Relaxed structures from a DFT study of the reaction O-SiMe2(NMe2)* + H2O + H2O → O-SiMe2(OH)* + HNMe2 + H2O (co-reactant's ligand exchange; following O-H* + SiMe2(NMe2)2 → O-SiMe2(NMe2)* + HNMe2; the grafted Si is bonded to one O of the surface) on α-cristobalite SiO2(101) with 4.9 single silanols per nm²

They can include metastable forms and reference structures, such as a clean host or a free molecule. Learned potentials proposed many of the starting structures, and made any amorphous part.

A slab (C4H31NO66Si33), relaxed in r2SCAN+rVV10 with the first 40 atoms held:
135
Lattice="12.8567 0 0 -2.0524 12.6918 0 0 0 27.5" pbc="T T F"
H 7.08 2.814 6
H 3.353 5.987 6
H -0.375 9.16 6
H 8.755 12.333 6
H 1.73 0.184 6.474
H 10.859 3.357 6.474
H 7.132 6.53 6.474
H 3.405 9.703 6.474
O 5.86 1.102 7.332
O 2.133 4.275 7.332
O 11.262 7.448 7.332
O 7.535 10.621 7.332
Si 6.589 2.542 7.355
Si 2.862 5.715 7.355
Si -0.866 8.888 7.355
Si 8.264 12.061 7.355
Si 2.254 0.295 7.843
O 9.267 0.518 7.773
Si 11.383 3.467 7.843
O 5.539 3.691 7.773
Si 7.656 6.64 7.843
O 1.812 6.864 7.773
Si 3.929 9.813 7.843
O 10.941 10.037 7.773
O 0 2.816 7.898
O 9.129 5.989 7.898
O 5.402 9.162 7.898
O 1.675 12.335 7.898
Si 5.232 0.017 8.345
O 2.383 1.84 8.29
Si 1.505 3.19 8.345
O 11.512 5.013 8.29
Si 10.634 6.363 8.345
O 7.785 8.186 8.29
Si 6.907 9.536 8.345
O 4.058 11.358 8.29
O 7.806 2.577 8.414
O 4.078 5.75 8.414
O 0.351 8.923 8.414
O 9.481 12.096 8.414
Si 9.108 1.722 8.846
O 10.408 2.678 8.863
Si 5.378 4.89 8.853
O 6.679 5.848 8.863
Si 1.65 8.065 8.854
O 2.953 9.02 8.864
Si 10.78 11.238 8.854
O -0.774 12.193 8.864
O 5.257 0.658 9.822
O 1.529 3.83 9.825
O 10.661 7.009 9.82
O 6.89 10.165 9.834
O 8.932 1.148 10.343
O 5.193 4.298 10.345
O 1.45 7.497 10.354
O 10.585 10.677 10.358
O 0.066 2.175 11.243
O 9.152 5.386 11.226
O 1.739 11.68 11.228
Si 4.575 0.407 11.255
Si 0.855 3.59 11.265
Si 9.971 6.784 11.254
O 5.454 8.54 11.321
Si 6.243 9.954 11.299
O 3.547 1.613 11.575
O -0.162 4.8 11.593
O 8.976 8.011 11.575
O 5.245 11.176 11.648
Si 9.402 1.401 11.87
Si 5.655 4.518 11.883
Si 1.92 7.695 11.894
Si 11.058 10.885 11.894
O 3.384 7.071 12.132
O -0.327 10.274 12.133
O 10.857 0.772 12.159
O 9.536 2.973 12.216
O 7.13 3.915 12.15
O 5.764 6.085 12.237
O 2.041 9.26 12.279
O -1.678 12.451 12.276
O 5.72 0.433 12.391
Si 12.407 1.141 12.387
O 2.013 3.602 12.397
Si 8.672 4.329 12.362
O 11.124 6.776 12.39
Si 4.925 7.456 12.412
O 7.429 9.982 12.398
Si 1.22 10.644 12.369
Si 3.333 2.726 12.734
Si -0.408 5.916 12.743
Si 8.741 9.107 12.747
O 8.321 0.668 12.817
O 4.606 3.72 12.828
O 0.857 6.918 12.837
O 10.012 10.105 12.849
Si 5.025 12.324 12.773
O -0.223 1.832 13.848
O 8.907 5.001 13.83
O 1.447 11.351 13.827
O 5.088 8.042 13.913
O 3.008 1.973 14.144
O 8.405 8.353 14.149
H 3.298 1.056 14.217
H 0.68 1.788 14.192
H 9.816 4.968 14.16
O -0.765 5.183 14.153
H 5.988 8.191 14.229
H 2.311 11.196 14.229
O 4.815 11.688 14.233
H -0.394 4.307 14.307
H 8.733 7.455 14.269
H 6.4 2.065 14.621
H 7.858 11.875 14.88
H 8.921 2.146 14.985
H 7.331 10.305 15.493
H 5.439 1.048 15.712
C 6.319 1.694 15.652
C 7.294 11.381 15.675
Si 5.54 11.952 15.718
C 8.708 1.812 16.008
N 7.516 0.967 16.074
H 6.147 2.555 16.305
H 9.573 1.274 16.393
H 8.559 2.701 16.629
H 4.368 9.977 16.594
H 7.778 11.574 16.634
C 4.483 11.015 16.917
H 3.482 11.445 17.011
H 7.244 1.087 17.862
H 4.947 11.014 17.905
O 7.228 1.278 18.834
O 7.322 12.238 18.955
H 8.653 0.19 19.095
H 6.393 0.926 19.152
H 7.974 12.443 19.628

A slab (C4H31NO66Si33), relaxed in r2SCAN+rVV10 with the first 40 atoms held:
135
Lattice="12.8567 0 0 -2.0524 12.6918 0 0 0 27.5" pbc="T T F"
H 7.08 2.814 6
H 3.353 5.987 6
H -0.375 9.16 6
H 8.755 12.333 6
H 1.73 0.184 6.474
H 10.859 3.357 6.474
H 7.132 6.53 6.474
H 3.405 9.703 6.474
O 5.86 1.102 7.332
O 2.133 4.275 7.332
O 11.262 7.448 7.332
O 7.535 10.621 7.332
Si 6.589 2.542 7.355
Si 2.862 5.715 7.355
Si -0.866 8.888 7.355
Si 8.264 12.061 7.355
Si 2.254 0.295 7.843
O 9.267 0.518 7.773
Si 11.383 3.467 7.843
O 5.539 3.691 7.773
Si 7.656 6.64 7.843
O 1.812 6.864 7.773
Si 3.929 9.813 7.843
O 10.941 10.037 7.773
O 0 2.816 7.898
O 9.129 5.989 7.898
O 5.402 9.162 7.898
O 1.675 12.335 7.898
Si 5.232 0.017 8.345
O 2.383 1.84 8.29
Si 1.505 3.19 8.345
O 11.512 5.013 8.29
Si 10.634 6.363 8.345
O 7.785 8.186 8.29
Si 6.907 9.536 8.345
O 4.058 11.358 8.29
O 7.806 2.577 8.414
O 4.078 5.75 8.414
O 0.351 8.923 8.414
O 9.481 12.096 8.414
Si 9.108 1.722 8.846
O 10.408 2.678 8.863
Si 5.378 4.891 8.853
O 6.679 5.848 8.863
Si 1.65 8.065 8.854
O 2.953 9.02 8.864
Si 10.78 11.238 8.854
O -0.774 12.193 8.864
O 5.255 0.659 9.821
O 1.528 3.831 9.824
O 10.661 7.009 9.82
O 6.891 10.166 9.834
O 8.933 1.146 10.343
O 5.195 4.3 10.347
O 1.45 7.496 10.353
O 10.585 10.674 10.356
O 0.069 2.177 11.247
O 9.155 5.386 11.231
O 1.739 11.684 11.232
Si 4.576 0.411 11.256
Si 0.856 3.593 11.266
Si 9.972 6.785 11.256
O 5.456 8.541 11.319
Si 6.244 9.955 11.298
O 3.549 1.617 11.576
O -0.161 4.802 11.596
O 8.977 8.012 11.577
O 5.245 11.177 11.646
Si 9.404 1.397 11.869
Si 5.659 4.52 11.884
Si 1.924 7.695 11.891
Si 11.061 10.883 11.892
O 3.388 7.07 12.128
O -0.324 10.27 12.128
O 10.861 0.769 12.157
O 9.537 2.969 12.214
O 7.132 3.915 12.152
O 5.768 6.087 12.238
O 2.047 9.262 12.273
O -1.673 12.449 12.27
O 5.724 0.439 12.389
Si 12.411 1.138 12.387
O 2.016 3.607 12.397
Si 8.675 4.326 12.365
O 11.126 6.779 12.39
Si 4.928 7.457 12.412
O 7.431 9.985 12.397
Si 1.222 10.643 12.369
Si 3.335 2.732 12.734
Si -0.406 5.921 12.744
Si 8.742 9.11 12.747
O 8.326 0.663 12.819
O 4.608 3.724 12.829
O 0.861 6.921 12.837
O 10.014 10.106 12.848
Si 5.025 12.323 12.771
O 8.914 4.991 13.835
O 1.446 11.343 13.83
O -0.219 1.821 13.851
O 5.087 8.046 13.912
O 3.007 1.981 14.145
O 8.404 8.358 14.15
H 3.315 1.07 14.227
H 0.684 1.774 14.194
H 9.825 4.962 14.161
O -0.765 5.193 14.156
H 5.986 8.194 14.23
H 2.308 11.184 14.234
O 4.807 11.684 14.228
H -0.372 4.331 14.33
H 8.744 7.466 14.279
H 6.363 2.043 14.649
H 8.888 2.132 14.972
H 7.84 11.828 14.952
H 7.273 10.26 15.53
C 6.308 1.687 15.687
C 7.246 11.334 15.725
Si 5.502 11.934 15.729
H 5.422 1.054 15.781
C 8.702 1.786 15.996
N 7.506 0.951 16.087
H 9.575 1.236 16.346
H 6.165 2.56 16.332
H 8.581 2.668 16.633
H 4.251 9.991 16.558
H 7.706 11.506 16.7
C 4.394 11.02 16.899
H 3.407 11.482 16.982
H 7.268 1.073 17.879
H 4.842 10.989 17.895
O 7.255 1.251 18.853
O 7.147 11.995 19.044
H 8.551 0.025 19.155
H 6.385 0.977 19.153
H 7.757 12.089 19.778

A slab (C4H31NO66Si33), relaxed in r2SCAN+rVV10 with the first 40 atoms held:
135
Lattice="12.8567 0 0 -2.0524 12.6918 0 0 0 27.5" pbc="T T F"
H 7.08 2.814 6
H 3.353 5.987 6
H -0.375 9.16 6
H 8.755 12.333 6
H 1.73 0.184 6.474
H 10.859 3.357 6.474
H 7.132 6.53 6.474
H 3.405 9.703 6.474
O 5.86 1.102 7.332
O 2.133 4.275 7.332
O 11.262 7.448 7.332
O 7.535 10.621 7.332
Si 6.589 2.542 7.355
Si 2.862 5.715 7.355
Si -0.866 8.888 7.355
Si 8.264 12.061 7.355
Si 2.254 0.295 7.843
O 9.267 0.518 7.773
Si 11.383 3.467 7.843
O 5.539 3.691 7.773
Si 7.656 6.64 7.843
O 1.812 6.864 7.773
Si 3.929 9.813 7.843
O 10.941 10.037 7.773
O 0 2.816 7.898
O 9.129 5.989 7.898
O 5.402 9.162 7.898
O 1.675 12.335 7.898
Si 5.232 0.017 8.345
O 2.383 1.84 8.29
Si 1.505 3.19 8.345
O 11.512 5.013 8.29
Si 10.634 6.363 8.345
O 7.785 8.186 8.29
Si 6.907 9.536 8.345
O 4.058 11.358 8.29
O 7.806 2.577 8.414
O 4.078 5.75 8.414
O 0.351 8.923 8.414
O 9.481 12.096 8.414
Si 9.106 1.721 8.85
O 10.408 2.676 8.863
Si 5.377 4.889 8.851
O 6.678 5.848 8.864
Si 1.652 8.065 8.856
O 2.952 9.022 8.863
Si 10.781 11.239 8.854
O -0.774 12.194 8.864
O 5.25 0.672 9.814
O 1.527 3.832 9.824
O 10.656 7.009 9.821
O 6.892 10.173 9.83
O 5.188 4.281 10.335
O 8.922 1.155 10.352
O 1.47 7.499 10.36
O 10.592 10.677 10.36
Si 4.564 0.431 11.246
O 0.05 2.19 11.24
O 9.154 5.383 11.23
O 1.736 11.699 11.223
Si 0.846 3.602 11.262
Si 9.966 6.785 11.256
O 5.436 8.557 11.304
Si 6.231 9.968 11.288
O 3.532 1.632 11.566
O -0.165 4.818 11.583
O 8.968 8.012 11.576
O 5.232 11.192 11.628
Si 9.386 1.397 11.885
Si 5.648 4.516 11.87
Si 1.923 7.712 11.904
Si 11.053 10.897 11.899
O 7.122 3.919 12.147
O 10.847 0.777 12.162
O 9.517 2.968 12.238
O 5.761 6.09 12.187
O 3.387 7.101 12.184
O -0.33 10.299 12.16
O 2.034 9.281 12.273
O -1.691 12.464 12.274
O 5.718 0.473 12.373
Si 12.395 1.155 12.385
O 1.998 3.613 12.399
Si 8.662 4.331 12.369
O 11.119 6.787 12.391
Si 4.942 7.465 12.403
O 7.416 9.992 12.391
Si 1.221 10.669 12.372
Si 3.322 2.741 12.732
Si -0.41 5.928 12.74
Si 8.728 9.117 12.738
O 8.317 0.646 12.837
O 4.592 3.738 12.821
O 0.851 6.936 12.838
O 10.001 10.111 12.846
Si 5 12.329 12.761
O -0.229 1.85 13.843
O 8.892 5.016 13.831
O 1.471 11.379 13.825
O 5.201 8.031 13.899
O 2.999 1.988 14.141
O -0.758 5.188 14.148
H 6.127 8.159 14.148
O 8.375 8.366 14.142
H 2.383 11.327 14.145
H 3.301 1.076 14.228
H 0.674 1.806 14.186
H 9.797 4.974 14.17
O 4.709 11.651 14.188
H -0.404 4.302 14.286
H 8.72 7.475 14.27
H 7.485 11.583 15.323
H 7.868 1.549 15.532
H 2.672 9.692 15.727
H 6.134 1.488 15.846
H 4.371 9.237 15.839
Si 5.102 11.924 15.791
H 6.783 10.099 15.957
C 7.096 1.049 16.123
C 6.78 11.186 16.059
C 3.558 9.723 16.377
N 3.915 11.093 16.747
H 1.937 11.895 16.697
H 7.154 11.444 17.053
H 7.291 1.255 17.178
H 3.329 9.135 17.272
C 2.798 11.797 17.372
H 5.161 0.096 17.698
H 4.818 10.657 18.282
H 2.464 11.242 18.255
H 5.877 9.846 19.07
O 5.16 10.474 19.19
O 7.97 0.441 19.325
H 5.698 12.189 19.444
H 7.942 0.817 20.207

A slab (C4H27NO64Si33), relaxed in r2SCAN+rVV10 with the first 40 atoms held:
129
Lattice="12.8567 0 0 -2.0524 12.6918 0 0 0 27.5" pbc="T T F"
H 7.08 2.814 6
H 3.353 5.987 6
H -0.375 9.16 6
H 8.755 12.333 6
H 1.73 0.184 6.474
H 10.859 3.357 6.474
H 7.132 6.53 6.474
H 3.405 9.703 6.474
O 5.86 1.102 7.332
O 2.133 4.275 7.332
O 11.262 7.448 7.332
O 7.535 10.621 7.332
Si 6.589 2.542 7.355
Si 2.862 5.715 7.355
Si -0.866 8.888 7.355
Si 8.264 12.061 7.355
Si 2.254 0.294 7.843
O 9.266 0.518 7.774
Si 11.383 3.467 7.843
O 5.539 3.691 7.774
Si 7.656 6.64 7.843
O 1.812 6.864 7.774
Si 3.929 9.813 7.843
O 10.942 10.037 7.774
O 0 2.816 7.898
O 9.129 5.989 7.898
O 5.402 9.162 7.898
O 1.675 12.335 7.898
Si 5.232 0.017 8.345
O 2.383 1.84 8.29
Si 1.505 3.19 8.345
O 11.512 5.013 8.29
Si 10.634 6.363 8.345
O 7.785 8.186 8.29
Si 6.907 9.536 8.345
O 4.058 11.358 8.29
O 7.806 2.577 8.414
O 4.078 5.75 8.414
O 0.351 8.923 8.414
O 9.48 12.096 8.414
Si 5.372 4.889 8.848
Si 10.783 11.24 8.848
Si 9.105 1.722 8.853
O 10.408 2.674 8.864
O 6.678 5.842 8.866
Si 1.651 8.066 8.851
O 2.954 9.02 8.863
O -0.774 12.196 8.864
O 5.28 0.684 9.809
O 1.517 3.834 9.825
O 10.666 6.985 9.833
O 6.917 10.125 9.855
O 5.125 4.277 10.318
O 1.451 7.505 10.349
O 10.615 10.66 10.345
O 8.921 1.163 10.36
Si 4.617 0.395 11.24
O 1.832 11.643 11.173
O 0.081 2.194 11.275
Si 0.881 3.601 11.287
O 9.194 5.36 11.279
Si 10.023 6.751 11.29
Si 6.307 9.898 11.333
O 5.509 8.499 11.391
O 3.557 1.554 11.599
O 9.03 7.982 11.625
O -0.118 4.814 11.651
O 5.313 11.128 11.677
Si 5.665 4.447 11.832
Si 9.423 1.374 11.886
O 7.142 3.804 11.948
Si 1.99 7.687 11.866
Si -1.72 10.895 11.86
O 3.439 7.015 12.039
O 10.883 0.727 12.106
O -0.249 10.274 12.094
O 5.814 6.001 12.223
O -1.616 12.461 12.223
O 9.547 2.934 12.289
Si 8.637 4.268 12.345
O 2.14 9.253 12.262
Si 1.302 10.629 12.326
O 5.773 0.413 12.368
Si 12.423 1.122 12.38
O 2.068 3.587 12.384
O 11.181 6.753 12.417
Si 4.973 7.37 12.437
O 7.491 9.919 12.444
Si 3.361 2.689 12.744
O 4.658 3.651 12.821
Si -0.32 5.945 12.8
O 0.929 6.966 12.845
Si 8.848 9.108 12.773
O 10.107 10.121 12.835
Si 5.06 12.292 12.77
O 8.371 0.608 12.853
O 1.515 11.364 13.776
O 12.563 1.737 13.875
O 8.761 4.858 13.854
H 8.334 5.701 14.042
O 5.187 7.764 13.965
H 2.441 11.454 14.042
H 3.235 1.02 14.218
H 0.596 1.93 14.193
O 3.033 1.962 14.164
O 8.679 8.414 14.24
O 4.738 11.649 14.215
O -0.437 5.31 14.282
H 11.737 4.648 14.426
H 5.124 8.612 14.48
H 9.497 8.286 14.727
H 7.715 10.728 15.042
H 7.485 12.463 15.282
H 2.926 9.862 15.514
Si 5.392 11.261 15.682
C 7.229 11.475 15.671
N 4.982 9.579 15.919
H 3.373 8.227 15.99
C 3.569 9.286 16.181
H 6.894 8.924 16.512
H 5.617 7.716 16.639
H 7.647 11.396 16.677
H 6.866 0.708 16.762
C 5.85 8.774 16.784
H 3.465 12.271 16.867
C 4.553 12.352 16.929
H 3.285 9.509 17.217
H 5.715 9.012 17.848
H 4.848 12.094 17.948

A slab (C2H22O65Si33), relaxed in r2SCAN+rVV10 with the first 40 atoms held:
122
Lattice="12.8567 0 0 -2.0524 12.6918 0 0 0 27.5" pbc="T T F"
H 7.08 2.814 6
H 3.353 5.987 6
H -0.375 9.16 6
H 8.755 12.333 6
H 1.73 0.184 6.474
H 10.859 3.357 6.474
H 7.132 6.53 6.474
H 3.405 9.703 6.474
O 5.86 1.102 7.332
O 2.133 4.275 7.332
O 11.262 7.448 7.332
O 7.535 10.621 7.332
Si 6.589 2.542 7.355
Si 2.862 5.715 7.355
Si -0.866 8.888 7.355
Si 8.264 12.061 7.355
Si 2.254 0.295 7.843
O 9.267 0.518 7.773
Si 11.383 3.467 7.843
O 5.539 3.691 7.773
Si 7.656 6.64 7.843
O 1.812 6.864 7.773
Si 3.929 9.813 7.843
O 10.941 10.037 7.773
O 0 2.816 7.898
O 9.129 5.989 7.898
O 5.402 9.162 7.898
O 1.675 12.335 7.898
Si 5.232 0.017 8.345
O 2.383 1.84 8.29
Si 1.505 3.19 8.345
O 11.512 5.013 8.29
Si 10.634 6.363 8.345
O 7.785 8.186 8.29
Si 6.907 9.536 8.345
O 4.058 11.358 8.29
O 7.806 2.577 8.414
O 4.078 5.75 8.414
O 0.351 8.923 8.414
O 9.481 12.096 8.414
Si 9.111 1.721 8.849
Si 10.773 11.24 8.841
O 10.409 2.68 8.862
Si 5.378 4.89 8.855
O 6.679 5.848 8.862
Si 1.649 8.064 8.856
O 2.951 9.022 8.865
O -0.771 12.183 8.87
O 5.232 0.635 9.831
O 1.555 3.83 9.824
O 10.686 7.015 9.816
O 6.897 10.167 9.836
O 8.972 1.14 10.35
O 5.209 4.297 10.35
O 10.484 10.679 10.326
O 1.458 7.5 10.359
O 0.271 2.048 11.24
O 9.275 5.289 11.186
Si 4.676 0.388 11.322
Si 0.952 3.519 11.282
Si 10.043 6.711 11.257
O 5.563 8.488 11.338
Si 6.327 9.912 11.327
O 1.904 11.628 11.393
O 9.007 7.886 11.63
O 3.621 1.548 11.702
O -0.134 4.655 11.655
O -0.281 10.137 11.79
Si 11.095 10.779 11.812
O 5.32 11.095 11.767
Si 9.524 1.346 11.86
Si 5.735 4.485 11.873
Si 1.972 7.63 11.892
O 3.455 7.027 12.05
O 11.001 0.727 12.072
O 7.216 3.871 12.074
O 9.631 2.91 12.246
O 5.916 0.495 12.345
Si 8.756 4.263 12.334
O 5.843 6.045 12.259
Si 1.187 10.528 12.335
O -1.57 12.311 12.316
Si 12.55 1.038 12.373
O 2.12 3.584 12.396
O 11.216 6.709 12.369
Si 4.984 7.407 12.404
O 2.057 9.179 12.364
O 7.554 9.94 12.381
O 8.51 0.571 12.838
Si 3.426 2.718 12.814
O 4.725 3.681 12.848
Si -0.344 5.826 12.757
O 0.951 6.791 12.825
Si 8.823 9.023 12.768
O 10.141 9.968 12.832
Si 5.149 12.316 12.814
O -0.096 1.715 13.84
O 8.951 4.97 13.792
O 5.055 7.989 13.911
O 1.05 11.11 13.867
H 0.242 11.612 14.02
H 0.818 1.77 14.158
H 9.847 4.926 14.154
O -0.724 5.162 14.195
O 8.493 8.332 14.199
O 3.059 2.087 14.258
H 8.73 7.404 14.302
H 5.918 8.222 14.269
O 4.874 11.802 14.314
H -0.315 4.319 14.413
H 3.698 1.477 14.693
H 6.794 2.194 14.835
H 2.146 12.084 14.899
O 4.661 0.147 15.309
Si 4.223 12.609 15.605
C 6.994 1.616 15.742
H 8.076 1.582 15.882
H 6.56 2.161 16.583
H 4.035 10.55 16.921
C 4.485 11.533 17.081
H 5.55 11.383 17.271
H 4.038 11.969 17.976

A slab (C2H22O65Si33), relaxed in r2SCAN+rVV10 with the first 40 atoms held:
122
Lattice="12.8567 0 0 -2.0524 12.6918 0 0 0 27.5" pbc="T T F"
H 7.08 2.814 6
H 3.353 5.987 6
H -0.375 9.16 6
H 8.755 12.333 6
H 1.73 0.184 6.474
H 10.859 3.357 6.474
H 7.132 6.53 6.474
H 3.405 9.703 6.474
O 5.86 1.102 7.332
O 2.133 4.275 7.332
O 11.262 7.448 7.332
O 7.535 10.621 7.332
Si 6.589 2.542 7.355
Si 2.862 5.715 7.355
Si -0.866 8.888 7.355
Si 8.264 12.061 7.355
Si 2.254 0.294 7.843
O 9.266 0.518 7.774
Si 11.383 3.467 7.843
O 5.539 3.691 7.774
Si 7.656 6.64 7.843
O 1.812 6.864 7.774
Si 3.929 9.813 7.843
O 10.942 10.037 7.774
O 0 2.816 7.898
O 9.129 5.989 7.898
O 5.402 9.162 7.898
O 1.675 12.335 7.898
Si 5.232 0.017 8.345
O 2.383 1.84 8.29
Si 1.505 3.19 8.345
O 11.512 5.013 8.29
Si 10.634 6.363 8.345
O 7.785 8.186 8.29
Si 6.907 9.536 8.345
O 4.058 11.358 8.29
O 7.806 2.577 8.414
O 4.078 5.75 8.414
O 0.351 8.923 8.414
O 9.48 12.096 8.414
Si 9.109 1.722 8.846
O 10.408 2.68 8.862
Si 5.378 4.891 8.853
O 6.678 5.85 8.863
Si 1.648 8.065 8.851
O 2.953 9.017 8.866
Si 10.777 11.238 8.853
O -0.774 12.19 8.864
O 5.262 0.625 9.84
O 1.538 3.837 9.821
O 10.665 7.019 9.817
O 6.895 10.167 9.834
O 8.946 1.145 10.341
O 1.438 7.482 10.343
O 10.554 10.671 10.348
O 5.199 4.308 10.35
O 0.125 2.145 11.233
O 9.168 5.383 11.209
Si 4.608 0.399 11.296
Si 0.88 3.576 11.264
Si 9.984 6.78 11.253
O 5.453 8.56 11.328
Si 6.258 9.97 11.302
O 1.746 11.69 11.305
O 3.6 1.627 11.6
O -0.16 4.766 11.601
O 8.983 7.996 11.593
O 5.276 11.197 11.663
Si 9.439 1.405 11.861
Si 5.679 4.525 11.883
Si 1.916 7.673 11.877
Si 11.071 10.854 11.873
O -0.32 10.211 12.038
O 10.897 0.772 12.13
O 7.153 3.921 12.138
O 3.388 7.047 12.093
O 9.574 2.98 12.191
O 5.79 6.099 12.234
Si 8.698 4.325 12.349
O 2.051 9.231 12.275
O -1.647 12.416 12.268
O 5.759 0.435 12.432
Si 12.45 1.115 12.375
O 2.042 3.611 12.391
O 11.141 6.762 12.384
Si 4.919 7.448 12.378
O 7.445 9.98 12.398
Si 1.206 10.608 12.39
Si 3.363 2.746 12.746
Si -0.4 5.892 12.741
O 8.364 0.692 12.819
O 4.63 3.749 12.84
O 0.874 6.885 12.832
Si 8.752 9.103 12.754
O 10.035 10.083 12.85
Si 5.079 12.342 12.8
O -0.175 1.805 13.835
O 8.936 4.995 13.817
O 5.04 8.032 13.902
O 1.377 11.231 13.875
H 9.847 4.959 14.143
H 0.731 1.763 14.172
O 3.015 2.017 14.162
O -0.761 5.172 14.158
H 5.94 8.142 14.236
O 8.391 8.368 14.163
H 3.405 1.149 14.315
H -0.386 4.299 14.32
H 8.762 7.493 14.317
O 4.988 11.704 14.257
H 1.964 10.704 14.462
H 3.7 9.134 14.815
O 3.319 9.896 15.281
Si 4.427 11.069 15.653
H 6.481 9.718 15.934
H 2.571 12.624 16.076
C 5.882 10.379 16.564
C 3.489 12.35 16.599
H 6.136 0.564 16.733
H 6.541 11.189 16.886
H 5.575 9.822 17.451
H 3.205 11.982 17.587

A slab (C2H22O65Si33), relaxed in r2SCAN+rVV10 with the first 40 atoms held:
122
Lattice="12.8567 0 0 -2.0524 12.6918 0 0 0 27.5" pbc="T T F"
H 7.08 2.814 6
H 3.353 5.987 6
H -0.375 9.16 6
H 8.755 12.333 6
H 1.73 0.184 6.474
H 10.859 3.357 6.474
H 7.132 6.53 6.474
H 3.405 9.703 6.474
O 5.86 1.102 7.332
O 2.133 4.275 7.332
O 11.262 7.448 7.332
O 7.535 10.621 7.332
Si 6.589 2.542 7.355
Si 2.862 5.715 7.355
Si -0.866 8.888 7.355
Si 8.264 12.061 7.355
Si 2.254 0.294 7.843
O 9.266 0.518 7.774
Si 11.383 3.467 7.843
O 5.539 3.691 7.774
Si 7.656 6.64 7.843
O 1.812 6.864 7.774
Si 3.929 9.813 7.843
O 10.942 10.037 7.774
O 0 2.816 7.898
O 9.129 5.989 7.898
O 5.402 9.162 7.898
O 1.675 12.335 7.898
Si 5.232 0.017 8.345
O 2.383 1.84 8.29
Si 1.505 3.19 8.345
O 11.512 5.013 8.29
Si 10.634 6.363 8.345
O 7.785 8.186 8.29
Si 6.907 9.536 8.345
O 4.058 11.358 8.29
O 7.806 2.577 8.414
O 4.078 5.75 8.414
O 0.351 8.923 8.414
O 9.48 12.096 8.414
Si 9.107 1.721 8.846
Si 5.374 4.892 8.849
Si 10.779 11.239 8.843
O 10.408 2.678 8.863
O 6.68 5.845 8.866
Si 1.646 8.064 8.851
O 2.955 9.015 8.865
O -0.773 12.192 8.866
O 5.29 0.643 9.834
O 1.54 3.83 9.827
O 10.669 7.001 9.829
O 6.924 10.119 9.853
O 8.935 1.141 10.341
O 5.162 4.304 10.337
O 1.411 7.492 10.338
O 10.565 10.658 10.333
O 0.177 2.113 11.248
Si 4.699 0.348 11.303
Si 0.931 3.544 11.29
O 9.257 5.339 11.273
Si 10.076 6.733 11.301
Si 6.354 9.904 11.347
O 1.909 11.605 11.277
O 5.601 8.487 11.463
O 3.629 1.506 11.672
O -0.102 4.713 11.688
O 9.069 7.934 11.702
O 5.36 11.123 11.699
Si 9.493 1.344 11.846
Si 5.729 4.472 11.842
Si 2.013 7.624 11.837
Si -1.66 10.838 11.81
O 3.478 6.953 11.859
O -0.203 10.167 11.888
O 10.952 0.672 12.019
O 7.202 3.818 11.953
O 9.634 2.909 12.23
O -1.533 12.393 12.223
Si 12.486 1.049 12.34
Si 8.718 4.232 12.326
O 5.862 6.015 12.284
O 2.153 9.169 12.29
Si 1.308 10.539 12.344
O 5.862 0.392 12.423
O 2.124 3.526 12.384
O 11.258 6.723 12.398
Si 4.942 7.354 12.426
O 7.582 9.965 12.412
O 8.46 0.611 12.837
Si 3.45 2.685 12.759
O 4.728 3.667 12.833
Si -0.273 5.878 12.808
O 1.016 6.841 12.837
Si 8.908 9.128 12.774
O 10.209 10.073 12.841
Si 5.157 12.278 12.818
O 12.571 1.664 13.84
O 8.879 4.786 13.85
O 1.38 11.125 13.851
O 4.795 7.785 13.954
H 1.247 12.065 14.004
H 8.363 5.561 14.092
H 0.587 1.861 14.194
O 3.211 1.944 14.199
O -0.436 5.272 14.3
O 8.654 8.534 14.286
O 5.015 11.645 14.283
H 5.328 8.447 14.444
H 11.657 4.707 14.454
H 9.443 8.369 14.809
H 8.099 11.939 14.837
H 3.528 2.392 14.986
H 7.158 9.284 15.073
O 6.257 9.523 15.347
Si 5.888 11.121 15.573
C 7.464 12.086 15.716
H 9.318 0.466 15.789
H 8.033 11.788 16.599
H 3.855 10.655 16.836
C 4.765 11.226 17.033
H 4.475 12.259 17.234
H 5.234 10.82 17.93
